LiMgIr4Sn4 (Pmm2)

LiMgIr4Sn4 was modelled from MgIr2Sn2 (Pmmn; itself a constructed crystal) by making a 1 + 1 superlattice of Mg and Li (010) planes ({100} on the underlying tetragonal axes).

Method
Structure relaxed by r2SCAN in the program VASP. Also run on that structure: the hybrid HSE06 (VASP). Relaxed separately: PBEsol (VASP) and the machine-learned potential MACE-MPA-0.

Computing times, on virtual CPUs of a shared Intel Xeon server
Method | k-points | One run
r2SCAN (VASP) | 8×7×3 | not given
r2SCAN (GPAW) | 8×7×3 | 2.8 min on 8 CPUs
PBEsol (VASP) | 8×7×3 | not given
revTPSS (VASP) | 8×7×3 | not given
MN15-L (VASP) | 8×7×3 | not given
HSE06 (VASP) | 8×8×4 | not given
MACE-MPA-0 | n/a | under 1 s on 1 CPU
One run is the wall time to compute the 10-atom cell from scratch, at fixed geometry with those k-points, plus any analysis of its bands, orbitals and charges, which differs between methods. HSE06 (VASP) takes its exact exchange from every second k-point along each axis.

HSE06 tends to make a metal's bands too wide and its moments too large, so a GGA is often nearer to measurement. The density of states is a broadened average over interpolated bands, and can be 20% or more from the value at the Fermi level itself. The k-mesh alone can make changes of about 3% in the density of states, so its trend here is hardly resolved.

Structure
{"space_group": "Pmm2 (No. 25)", "abc_angstrom": [4.339, 4.419, 9.644], "angles": [90, 90, 90], "sites": [["Li", "1a", 0, 0, 0.8302], ["Mg", "1d", 0.5, 0.5, 0.1717], ["Sn", "1a", 0, 0, 0.5121], ["Sn", "1d", 0.5, 0.5, 0.4928], ["Sn", "1a", 0, 0, 0.1631], ["Sn", "1d", 0.5, 0.5, 0.832], ["Ir", "1b", 0, 0.5, 0.9945], ["Ir", "1c", 0.5, 0, 0.0019], ["Ir", "1b", 0, 0.5, 0.6614], ["Ir", "1c", 0.5, 0, 0.3404]]}

Stability
At 0 K, MACE-MPA-0 finds no imaginary vibration in a supercell of 40 atoms.

Properties
Method | Formation energy (eV/atom) | Volume per atom (Å³) | Bulk modulus (GPa) | Density of states within 0.4 eV of E_F (states/eV per atom)
r2SCAN | −0.345 | 18.49 | n/a | 0.39
HSE06 | n/a | n/a | n/a | 0.31
PBEsol | −0.299 | 18.28 | n/a | 0.42
MACE-MPA-0 | −0.302 | 18.74 | 119 | n/a

It has no band gap in r2SCAN. It has none in HSE06 either.